Relaxed structures from a DFT study of interstitial Si near the interface of SiO2 on Si3N4

They can include metastable forms and reference structures, such as a clean host or a free molecule. Learned potentials proposed many of the starting structures, and made any amorphous part.

A periodic cell (H11N81O75Si98, charge +2), relaxed in r2SCAN:
265
Lattice="11.3 0 0 0 11.3 0 0.0291 0.0511 25.4063" pbc="T T T"
O 6.305 10.131 0.14
Si 6.867 8.61 0.227
N 1.794 6.477 0.323
Si 3.208 9.734 0.289
O 10.487 10.583 0.304
O 8.997 5.855 0.353
N 10.718 7.869 0.404
Si 9.638 2.237 0.664
O 4.968 5.927 0.779
N 4.176 8.361 0.813
N 1.663 9.279 0.857
O 11.056 2.974 0.993
Si 6.084 4.785 1.018
Si 1.131 2.032 1.058
N 3.767 11.143 1.091
N 8.278 3.054 1.225
Si 3.46 3.828 1.312
Si 10.016 6.609 1.334
Si 5.494 10.891 1.272
N 6.244 1.022 1.603
O 2.521 2.557 1.7
N 5.069 3.5 1.699
N 6.625 7.959 1.836
N 9.265 0.861 1.857
Si 1.565 6.157 1.942
Si 10.62 11.11 1.851
Si 7.754 1.564 2.037
N 11.222 5.559 2.006
N 0.649 0.892 2.225
N 2.726 4.975 2.346
N 7.089 5.253 2.365
Si 5.021 8.405 2.367
Si 1.311 9.216 2.549
Si 5.501 2.147 2.704
Si 7.992 3.862 2.701
H 10.269 9.04 2.831
N 10.975 9.768 2.847
N 5.197 10.04 2.806
Si 7.371 6.868 2.895
N 9.131 7.072 2.859
Si 3.757 11.017 2.883
N 1.51 7.564 3.048
N 7.072 2.538 3.377
Si 10.958 4.613 3.373
H 3.841 6.696 3.424
N 2.374 10.196 3.507
N 4.3 1.266 3.635
N 9.412 3.972 3.679
N 4.471 7.44 3.704
H 9.702 1.402 3.811
Si 0.698 1.701 3.827
N 0.844 3.458 3.765
Si 2.38 4.253 3.854
N 10.442 1.377 4.502
Si 9.693 6.912 4.451
N 6.927 7.033 4.604
N 11.193 6.102 4.672
Si 1.478 7.007 4.689
N 2.421 5.666 4.754
N 1.943 1.16 4.912
N 3.414 3.523 4.998
Si 3.528 1.862 5.118
Si 1.907 10.72 5.101
H 7.326 2.449 5.209
Si 5.304 7.119 5.183
Si 9.088 3.828 5.37
N 8.957 5.563 5.632
N 0.34 10.4 5.673
Si 10.313 0.323 5.801
N 9.244 7.936 5.75
N 7.997 2.702 5.947
Si 3.315 4.976 5.989
Si 7.886 6.815 6.009
N 4.885 5.625 6.059
N 1.909 7.748 6.184
N 3.12 10.162 6.216
H 11.276 3.277 6.251
N 8.931 10.743 6.303
N 10.483 3.891 6.416
H 5.581 10.683 6.448
Si 10.707 5.738 6.453
N 5.137 8.261 6.513
N 4.193 1.552 6.693
Si 3.418 8.536 6.779
Si 9.32 9.155 6.917
Si 4.307 11.15 6.987
N 10.814 0.885 7.304
N 2.288 5.18 7.392
N 7.039 6.554 7.44
Si 0.407 10.637 7.381
Si 5.808 5.265 7.487
Si 7.463 2.483 7.577
N 6.088 3.548 7.692
Si 1.802 6.827 7.733
N 7.727 9.175 7.755
Si 7.988 10.921 7.786
N 6.804 0.884 7.941
Si 6.355 8.152 7.877
N 10.792 9.295 7.962
Si 4.692 2.552 8.124
N 1.679 0.187 8.161
N 0.648 3.135 8.305
Si 10.326 3.709 8.277
N 3.196 7.698 8.287
Si 0.589 1.46 8.467
N 8.957 2.709 8.487
Si 1.999 4.088 8.678
N 4.24 10.852 8.71
N 3.297 3.107 8.909
N 4.914 5.558 8.883
N 0.687 7.029 9.054
N 8.902 11.18 9.207
Si 5.675 0.376 9.274
Si 0.27 8.659 9.361
N 10.261 4.911 9.469
Si 4.293 7.039 9.457
N 5.625 8.166 9.469
Si 2.63 10.971 9.479
Si 9.423 1.468 9.631
N 5.115 1.866 9.74
H 5.266 5.007 9.659
H 9.334 5.117 9.823
N 1.721 9.574 9.915
N 11.107 1.27 9.997
N 1.702 4.822 10.198
Si 0.281 5.787 10.218
N 6.496 10.647 10.302
Si 3.589 2.315 10.461
N 2.426 1.017 10.679
Si 8.071 11.186 10.711
N 10.905 8.741 10.93
Si 5.875 9.15 10.873
N 8.45 1.596 11.004
N 3.847 6.519 11.042
H 8.81 7.092 11.018
Si 0.66 0.88 11.427
Si 2.93 5.037 11.39
Si 1.188 9.239 11.519
N 3.682 3.497 11.737
N 11.156 6.272 11.836
Si 9.971 7.577 11.785
O 7.055 8.755 11.944
N 4.465 9.201 11.918
Si 3.766 7.66 12.341
N 0.969 10.706 12.316
N 8.717 10.772 12.259
N 2.034 8.023 12.425
Si 9.09 1.19 12.531
N 10.792 1.623 12.62
O 2.218 5.426 12.803
O 5.619 4.761 12.933
Si 1.139 6.627 12.959
Si 7.444 9.95 13.033
N 6.098 11.082 13.043
Si 4.551 3.56 13.289
N 9.614 8.181 13.339
Si 4.615 10.271 13.34
O 3.272 11.165 13.548
O 5.425 2.258 13.606
H 10.191 8.991 13.55
O 8.053 1.649 13.709
N 4.661 7.069 13.758
Si 6.021 5.98 13.926
O 7.467 6.768 13.899
Si 1.714 10.775 13.852
Si 6.515 1.157 13.989
Si 0.13 1.92 14.165
O 1.244 3.079 14.177
O 0.814 6.896 14.53
Si 8.418 7.951 14.548
O 3.626 3.77 14.643
O 0.897 0.578 14.662
O 1.538 9.435 14.699
N 7.572 9.453 14.674
N 4.847 9.558 14.911
O 10.282 2.257 15.225
O 6.199 5.171 15.329
Si 4.516 7.928 15.259
Si 2.268 3.298 15.435
O 6.388 0.535 15.495
Si 1.528 8.025 15.479
Si 6.284 10.194 15.661
O 3.047 7.618 15.839
O 9.13 7.772 15.98
O 2.441 1.876 16.251
O 5.641 7.411 16.333
O 1.525 4.362 16.459
Si 6.333 5.977 16.725
Si 10.247 2.017 16.822
O 10.504 5.783 16.829
O 0.808 8.242 16.896
O 8.748 1.565 17.143
Si 9.309 6.784 17.246
O 0.085 0.97 17.265
O 7.827 6.103 17.343
O 6.15 9.951 17.264
Si 1.691 0.904 17.378
Si 0.218 4.67 17.417
O 1.97 10.58 17.481
O 10.594 3.368 17.606
O 5.464 5.143 17.76
Si 1.212 9.266 18.103
O 4.676 2.794 18.371
Si 7.967 1.791 18.53
O 7.273 3.255 18.583
Si 5.825 10.772 18.632
O 6.833 0.7 18.708
O 2.253 1.581 18.743
Si 5.796 3.909 18.734
O 9.681 7.5 18.667
O 11.086 9.722 18.733
O 4.369 0.162 18.769
O 0.625 5.135 18.899
Si 3.822 1.646 19.133
O 2.083 8.407 19.199
Si 9.982 8.846 19.536
O 9.054 1.493 19.686
O 8.56 9.57 19.778
O 6.024 9.838 19.949
O 5.726 4.601 20.19
O 3.833 6.559 20.204
Si 0.743 4.984 20.499
Si 2.505 7.471 20.47
O 3.924 2.112 20.68
O 1.823 3.804 20.747
Si 7.369 9.844 20.854
O 1.322 6.445 20.958
O 10.621 8.746 21.043
Si 4.826 5.603 21.077
Si 8.962 0.99 21.216
O 10.646 4.556 21.279
Si 3.131 3.24 21.512
O 7.667 11.324 21.496
O 10.243 0.078 21.597
O 2.896 8.464 21.711
O 8.94 2.408 22.012
O 3.973 4.55 21.984
O 5.784 6.523 21.984
O 7.271 8.716 22.023
Si 10.841 9.971 22.105
Si 10.03 3.542 22.419
O 1.115 10.281 22.373
O 2.662 2.457 22.831
Si 6.807 7.4 22.854
Si 2.191 9.217 22.934
O 11.263 2.661 22.974
O 8.095 6.49 23.274
O 10.114 9.466 23.469
Si 1.381 2.927 23.651
O 9.326 4.299 23.687
O 1.413 4.611 23.746
O 1.274 8.151 23.767
O 3.662 6.545 23.983
O 3.223 9.823 24.054
Si 8.32 5.34 24.394
N 6.109 7.771 24.391
Si 2.523 5.498 24.539
H 9.611 1.753 24.717
O 1.451 1.889 24.911
O 6.899 4.754 24.981
Si 9.947 9.267 25.043
Si 4.685 7.169 25.107
O 3.33 4.238 25.178
Si 1.076 7.997 25.349
O 8.445 8.863 25.375

A periodic cell (H11N81O75Si98, charge +3, net moment 1 μB), relaxed in r2SCAN:
265
Lattice="11.3 0 0 0 11.3 0 0.0291 0.0511 25.4063" pbc="T T T"
O 6.269 10.1 0.149
Si 6.788 8.559 0.21
Si 3.143 9.696 0.305
O 9.002 5.733 0.37
N 1.746 6.428 0.379
N 10.67 7.804 0.432
O 10.373 10.421 0.502
Si 9.538 2.102 0.763
O 4.887 5.882 0.782
N 4.104 8.325 0.816
N 1.584 9.252 0.894
Si 6.023 4.762 1.021
Si 1.13 1.868 1.126
N 3.699 11.098 1.12
N 8.191 2.949 1.245
O 10.926 2.94 1.342
Si 3.399 3.768 1.343
Si 5.433 10.837 1.277
Si 9.952 6.551 1.369
N 6.16 0.975 1.628
O 2.515 2.426 1.675
N 5.016 3.469 1.714
N 6.551 7.899 1.804
N 9.165 0.766 1.932
Si 1.528 6.093 2.004
Si 10.495 10.992 2.018
Si 7.653 1.489 2.112
N 11.174 5.518 2.089
H 10.547 8.824 2.106
N 0.601 0.712 2.242
N 7.073 5.219 2.336
N 2.635 4.864 2.402
Si 4.965 8.348 2.368
Si 1.394 9.114 2.588
Si 5.42 2.113 2.72
Si 7.895 3.804 2.721
Si 10.845 4.005 2.74
N 9.098 7.193 2.796
N 5.153 9.986 2.812
Si 7.378 6.848 2.858
N 10.824 9.381 2.94
Si 3.731 10.975 2.92
N 1.629 7.502 3.04
N 6.979 2.494 3.416
H 3.847 6.615 3.417
N 9.379 3.843 3.603
N 2.343 10.15 3.557
N 4.245 1.233 3.656
N 0.771 3.267 3.669
N 4.392 7.418 3.716
Si 0.707 1.547 3.868
Si 2.206 4.188 3.907
H 9.659 1.63 3.994
Si 9.969 7.947 4.107
N 10.435 1.143 4.407
N 6.868 6.984 4.501
Si 1.52 7.096 4.747
N 2.117 5.563 4.842
N 11.135 6.916 4.827
N 1.945 1.099 4.953
N 3.303 3.51 5.021
Si 3.512 1.857 5.152
H 7.525 2.378 5.171
Si 5.292 7.118 5.166
Si 1.931 10.673 5.178
Si 9.191 3.884 5.342
N 9.052 8.148 5.583
N 8.899 5.502 5.729
N 0.333 10.362 5.675
Si 10.29 0.316 5.845
Si 7.908 6.835 5.814
N 8.187 2.65 5.912
Si 3.245 4.991 5.981
N 4.823 5.642 6.02
H 0.245 3.62 6.146
Si 10.509 5.969 6.136
N 2.132 7.756 6.206
N 3.193 10.19 6.238
N 10.676 4.117 6.31
N 8.908 10.789 6.335
N 5.217 8.296 6.476
H 5.642 10.719 6.457
N 4.233 1.585 6.692
Si 3.547 8.579 6.818
Si 9.265 9.191 6.922
Si 4.372 11.192 6.999
N 10.849 0.901 7.295
N 7.067 6.606 7.298
N 2.329 5.236 7.436
Si 5.854 5.305 7.412
Si 0.405 10.64 7.397
Si 7.547 2.522 7.526
N 6.158 3.58 7.596
Si 1.978 6.888 7.786
N 7.758 9.222 7.823
Si 8.011 10.967 7.837
N 6.849 0.944 7.943
Si 6.424 8.159 7.852
N 10.771 9.298 7.944
N 1.702 0.193 8.139
Si 4.763 2.602 8.113
N 0.715 3.156 8.235
Si 10.419 3.789 8.181
N 3.333 7.758 8.347
Si 0.634 1.489 8.449
N 9.05 2.781 8.427
Si 2.048 4.112 8.68
N 4.288 10.894 8.716
N 3.356 3.144 8.896
N 5.024 5.575 8.856
N 0.726 7.053 8.96
N 8.962 11.256 9.215
Si 5.723 0.427 9.284
Si 0.282 8.674 9.331
N 10.324 4.989 9.369
Si 4.42 7.04 9.485
N 5.739 8.167 9.47
Si 2.663 10.992 9.464
Si 9.475 1.555 9.623
H 5.397 5.003 9.608
N 5.176 1.925 9.733
H 9.394 5.124 9.749
N 1.735 9.594 9.878
N 11.16 1.339 9.982
N 1.744 4.852 10.189
Si 0.328 5.82 10.179
N 6.554 10.691 10.293
Si 3.634 2.341 10.45
N 2.468 1.039 10.65
Si 8.124 11.254 10.714
N 10.933 8.741 10.902
Si 5.955 9.175 10.861
N 8.497 1.671 10.995
N 3.921 6.513 11.043
H 8.836 7.09 11.006
Si 0.694 0.913 11.416
Si 2.976 5.048 11.388
Si 1.217 9.253 11.49
N 3.703 3.503 11.74
N 11.199 6.29 11.798
Si 9.994 7.582 11.769
O 7.137 8.796 11.93
N 4.534 9.203 11.897
Si 3.816 7.671 12.33
N 1 10.725 12.283
N 8.764 10.836 12.258
N 2.078 8.038 12.386
Si 9.126 1.254 12.53
N 10.836 1.66 12.609
O 2.256 5.444 12.792
O 5.63 4.764 12.943
Si 1.178 6.646 12.934
Si 7.506 9.984 13.032
N 6.144 11.097 13.036
Si 4.564 3.563 13.302
N 9.638 8.183 13.326
Si 4.665 10.274 13.322
O 3.309 11.152 13.514
O 5.432 2.256 13.609
H 10.242 8.966 13.562
O 8.07 1.701 13.696
N 4.679 7.078 13.761
Si 1.749 10.782 13.823
Si 6.036 5.984 13.931
O 7.478 6.778 13.892
Si 6.545 1.177 13.986
Si 0.162 1.933 14.163
O 1.247 3.114 14.208
O 0.839 6.916 14.501
Si 8.439 7.953 14.539
O 0.952 0.597 14.634
O 3.64 3.766 14.657
O 1.543 9.447 14.673
N 7.616 9.469 14.67
N 4.886 9.563 14.895
O 10.287 2.218 15.21
O 6.212 5.175 15.335
Si 4.534 7.939 15.262
O 6.426 0.547 15.49
Si 2.284 3.304 15.46
Si 1.539 8.043 15.465
Si 6.315 10.206 15.65
O 3.059 7.651 15.836
O 9.14 7.752 15.975
O 2.436 1.878 16.276
O 5.64 7.405 16.348
O 1.554 4.374 16.485
Si 6.333 5.969 16.738
Si 10.244 1.993 16.808
O 10.513 5.771 16.842
O 0.805 8.248 16.879
O 8.739 1.563 17.138
Si 9.311 6.768 17.246
O 0.073 0.935 17.251
O 6.144 9.957 17.251
Si 1.679 0.889 17.385
Si 0.227 4.653 17.419
O 7.828 6.096 17.355
O 1.966 10.565 17.502
O 10.61 3.344 17.584
O 5.468 5.12 17.77
Si 1.201 9.248 18.108
O 4.642 2.777 18.435
Si 7.952 1.77 18.523
O 7.255 3.232 18.603
Si 5.803 10.758 18.624
O 6.816 0.682 18.712
O 9.683 7.478 18.675
O 4.349 0.147 18.794
O 2.219 1.562 18.763
Si 5.778 3.887 18.753
O 11.082 9.697 18.763
O 0.622 5.09 18.917
Si 3.782 1.62 19.172
O 2.055 8.368 19.209
Si 9.966 8.821 19.546
O 9.039 1.45 19.679
O 8.538 9.536 19.781
O 5.997 9.8 19.929
O 5.691 4.565 20.216
O 3.776 6.502 20.236
Si 0.685 4.957 20.514
Si 2.455 7.429 20.481
O 3.834 2.054 20.738
O 1.736 3.765 20.84
Si 7.331 9.799 20.84
O 1.261 6.417 20.98
Si 4.773 5.545 21.1
O 10.571 8.733 21.079
Si 8.906 0.955 21.205
O 10.557 4.55 21.26
O 7.625 11.277 21.493
O 10.196 0.072 21.634
Si 3.059 3.189 21.571
O 2.843 8.419 21.734
O 8.843 2.381 21.992
O 3.925 4.492 22.018
O 5.732 6.464 22.01
O 7.223 8.671 22.017
Si 10.798 9.964 22.121
Si 9.93 3.521 22.373
O 1.074 10.256 22.399
O 2.576 2.44 22.927
O 11.171 2.642 22.922
Si 6.748 7.364 22.853
Si 2.137 9.177 22.947
O 8.043 6.477 23.321
O 10.105 9.498 23.529
Si 1.249 2.938 23.649
O 9.247 4.249 23.673
O 1.294 4.605 23.794
O 1.228 8.113 23.804
O 3.577 6.492 23.998
O 3.152 9.798 24.079
Si 8.269 5.295 24.401
N 6.016 7.742 24.377
Si 2.443 5.456 24.573
H 9.831 1.712 24.812
O 1.138 1.944 24.964
O 6.847 4.719 24.996
Si 4.609 7.129 25.103
Si 9.871 9.181 25.062
O 3.223 4.182 25.216
O 8.371 8.75 25.326
Si 1.032 7.938 25.379

A periodic cell (H11N81O75Si98, charge +3, net moment 1 μB), relaxed in r2SCAN:
265
Lattice="11.3 0 0 0 11.3 0 0.0291 0.0511 25.4063" pbc="T T T"
O 6.245 10.137 0.041
Si 6.845 8.618 0.157
Si 3.159 9.659 0.235
O 8.952 5.87 0.32
N 1.763 6.451 0.29
O 10.496 10.584 0.314
N 10.685 7.861 0.386
Si 9.61 2.248 0.652
O 4.987 5.917 0.746
N 4.14 8.317 0.714
O 11.055 2.946 0.932
N 1.642 9.247 0.856
Si 1.12 2.013 1.029
Si 6.098 4.764 1.016
N 3.762 11.086 1.093
Si 5.518 10.949 1.175
N 8.279 3.083 1.274
Si 3.449 3.813 1.29
Si 9.97 6.598 1.324
N 6.256 1.029 1.623
O 2.54 2.51 1.656
N 5.059 3.489 1.695
N 9.25 0.861 1.837
N 6.571 7.987 1.777
Si 1.504 6.117 1.908
Si 10.606 11.119 1.863
N 11.171 5.521 1.973
Si 7.773 1.595 2.073
N 0.659 0.88 2.212
Si 4.944 8.32 2.247
N 2.691 4.954 2.3
N 7.06 5.259 2.388
Si 1.269 9.178 2.547
N 5.066 10.032 2.625
Si 5.503 2.168 2.718
Si 8.008 3.888 2.772
N 9.074 7.09 2.801
H 10.248 9.024 2.833
Si 7.326 6.9 2.853
N 10.951 9.759 2.852
Si 3.673 11.076 2.9
N 1.475 7.532 3.049
N 7.056 2.543 3.408
Si 10.943 4.625 3.412
H 3.366 7.19 3.445
N 2.345 10.179 3.507
N 4.294 1.251 3.637
N 4.322 7.475 3.607
N 0.846 3.446 3.717
N 9.455 3.87 3.72
Si 0.691 1.718 3.804
Si 2.355 4.249 3.808
H 9.684 1.778 4.083
Si 9.577 6.739 4.41
N 10.483 1.322 4.492
N 6.708 7.306 4.502
N 11.087 6.055 4.616
N 2.351 5.653 4.73
Si 1.288 6.912 4.694
N 1.929 1.14 4.894
N 3.401 3.516 4.947
Si 3.494 1.865 5.116
Si 5.115 7.147 5.089
Si 1.848 10.718 5.097
H 7.38 2.515 5.236
N 8.488 5.571 5.167
Si 9.059 4.009 5.453
N 9.041 7.974 5.537
N 0.296 10.374 5.709
Si 10.338 0.339 5.812
Si 7.668 6.799 5.842
Si 3.254 4.947 5.938
N 8.049 2.756 5.977
N 4.809 5.632 6.001
Si 8.379 9.361 6.05
N 8.779 10.95 6.144
N 1.792 7.677 6.202
N 3.019 10.166 6.25
H 10.988 4.848 6.329
H 5.497 10.714 6.348
N 4.934 8.245 6.466
N 10.25 4.224 6.631
N 4.151 1.563 6.691
Si 3.264 8.539 6.775
Si 4.253 11.159 6.971
N 6.922 6.617 7.342
N 10.741 0.748 7.395
N 2.23 5.123 7.366
Si 5.745 5.282 7.426
N 7.374 9.338 7.413
Si 0.403 10.569 7.421
Si 7.484 2.528 7.576
N 6.07 3.575 7.669
Si 1.849 6.745 7.709
Si 6.15 8.163 7.777
Si 7.973 10.971 7.785
N 6.811 0.925 7.942
Si 10.32 7.589 7.988
Si 4.693 2.564 8.115
N 11.125 9.151 8.147
N 1.653 0.127 8.236
Si 10.301 3.732 8.24
N 0.619 3.081 8.313
N 3.109 7.695 8.326
Si 0.563 1.415 8.497
N 8.97 2.67 8.509
Si 1.968 4.03 8.668
N 4.264 10.877 8.687
N 4.861 5.576 8.836
N 3.304 3.111 8.917
N 0.538 6.953 8.971
N 8.909 11.078 9.186
Si 5.697 0.401 9.257
N 5.575 8.19 9.429
Si 4.27 7.038 9.473
Si 2.702 11.01 9.518
Si 9.436 1.411 9.612
N 10.249 4.831 9.58
H 5.226 5.006 9.593
Si 0.662 8.676 9.551
N 5.134 1.883 9.735
N 11.107 1.197 10.033
H 9.363 4.838 10.069
N 2.028 9.539 10.109
N 1.74 4.841 10.186
Si 0.249 5.651 10.316
N 6.496 10.635 10.273
Si 3.618 2.33 10.469
N 2.457 1.039 10.698
Si 8.077 11.132 10.707
H 8.992 7.231 10.922
Si 5.871 9.149 10.861
N 8.461 1.529 10.983
N 11.161 8.728 11.034
N 3.875 6.511 11.061
Si 2.968 5.023 11.402
Si 0.685 0.878 11.468
N 3.722 3.497 11.746
Si 1.383 9.266 11.698
Si 10.103 7.619 11.816
N 11.22 6.256 11.893
O 7.08 8.733 11.896
N 4.502 9.181 11.953
N 8.746 10.721 12.243
Si 3.857 7.625 12.396
N 1.054 10.745 12.4
Si 9.114 1.147 12.517
N 10.807 1.607 12.641
N 2.147 7.993 12.557
O 2.26 5.39 12.822
O 5.677 4.728 12.947
Si 1.21 6.602 13.03
Si 7.466 9.908 13.022
N 6.133 11.053 13.036
Si 4.595 3.541 13.307
N 9.684 8.196 13.355
Si 4.652 10.257 13.372
O 5.457 2.226 13.604
H 10.224 9.026 13.583
O 3.327 11.174 13.624
O 8.087 1.615 13.693
N 4.748 7.029 13.783
Si 6.108 5.941 13.937
O 7.55 6.735 13.868
Si 6.551 1.128 13.987
Si 1.766 10.812 13.953
Si 0.138 1.926 14.192
O 1.283 3.057 14.175
Si 8.471 7.925 14.549
O 0.848 6.881 14.581
O 0.889 0.586 14.728
O 3.663 3.749 14.653
N 7.604 9.414 14.66
O 1.57 9.444 14.751
N 4.891 9.526 14.925
O 10.297 2.295 15.243
O 6.296 5.145 15.34
Si 4.574 7.895 15.28
Si 2.301 3.277 15.447
O 6.432 0.503 15.489
Si 1.574 8.02 15.517
Si 6.329 10.164 15.669
O 3.096 7.596 15.84
O 9.158 7.745 15.986
O 2.47 1.857 16.263
O 5.701 7.384 16.345
O 1.548 4.338 16.463
Si 6.387 5.948 16.743
Si 10.258 2.026 16.84
O 10.543 5.772 16.83
O 0.848 8.223 16.926
O 8.759 1.56 17.137
O 0.095 0.975 17.275
Si 9.346 6.762 17.26
O 6.188 9.926 17.267
Si 1.7 0.898 17.394
Si 0.247 4.657 17.431
O 7.87 6.077 17.375
O 1.978 10.575 17.492
O 10.608 3.368 17.637
O 5.48 5.121 17.746
Si 1.226 9.265 18.128
O 4.68 2.773 18.353
Si 7.972 1.779 18.522
O 7.279 3.241 18.571
Si 5.835 10.756 18.625
O 4.377 0.143 18.748
O 6.839 0.687 18.698
Si 5.8 3.885 18.723
O 9.713 7.489 18.673
O 11.096 9.721 18.742
O 2.262 1.571 18.757
O 0.657 5.134 18.907
Si 3.836 1.627 19.127
O 2.092 8.405 19.223
Si 9.987 8.841 19.534
O 9.056 1.483 19.678
O 8.562 9.566 19.751
O 6.024 9.823 19.943
O 5.724 4.574 20.178
O 3.825 6.529 20.193
Si 0.756 4.967 20.508
Si 2.51 7.45 20.477
O 3.95 2.092 20.673
O 1.835 3.782 20.746
Si 7.376 9.833 20.834
O 1.328 6.429 20.979
O 10.603 8.737 21.049
Si 4.821 5.572 21.061
Si 8.953 0.985 21.207
O 10.659 4.533 21.281
Si 3.143 3.211 21.505
O 7.664 11.31 21.485
O 10.236 0.077 21.588
O 2.912 8.445 21.715
O 8.926 2.402 22.004
O 3.983 4.521 21.982
O 5.777 6.509 21.952
O 7.293 8.695 21.996
Si 10.826 9.971 22.096
O 1.107 10.278 22.335
Si 10.032 3.519 22.414
O 2.666 2.417 22.815
Si 6.818 7.373 22.802
Si 2.174 9.217 22.902
O 11.253 2.615 22.965
O 8.085 6.448 23.235
O 10.113 9.479 23.471
Si 1.376 2.875 23.63
O 9.336 4.277 23.687
O 1.401 4.56 23.734
O 1.27 8.159 23.755
O 3.641 6.503 23.939
O 3.191 9.862 24.026
N 6.106 7.754 24.337
Si 8.311 5.313 24.371
Si 2.501 5.462 24.515
H 9.515 1.778 24.703
O 1.467 1.834 24.89
O 6.894 4.716 24.97
Si 4.691 7.111 25.031
Si 9.938 9.281 25.044
O 3.34 4.223 25.155
Si 1.036 7.965 25.325
O 8.421 8.919 25.372
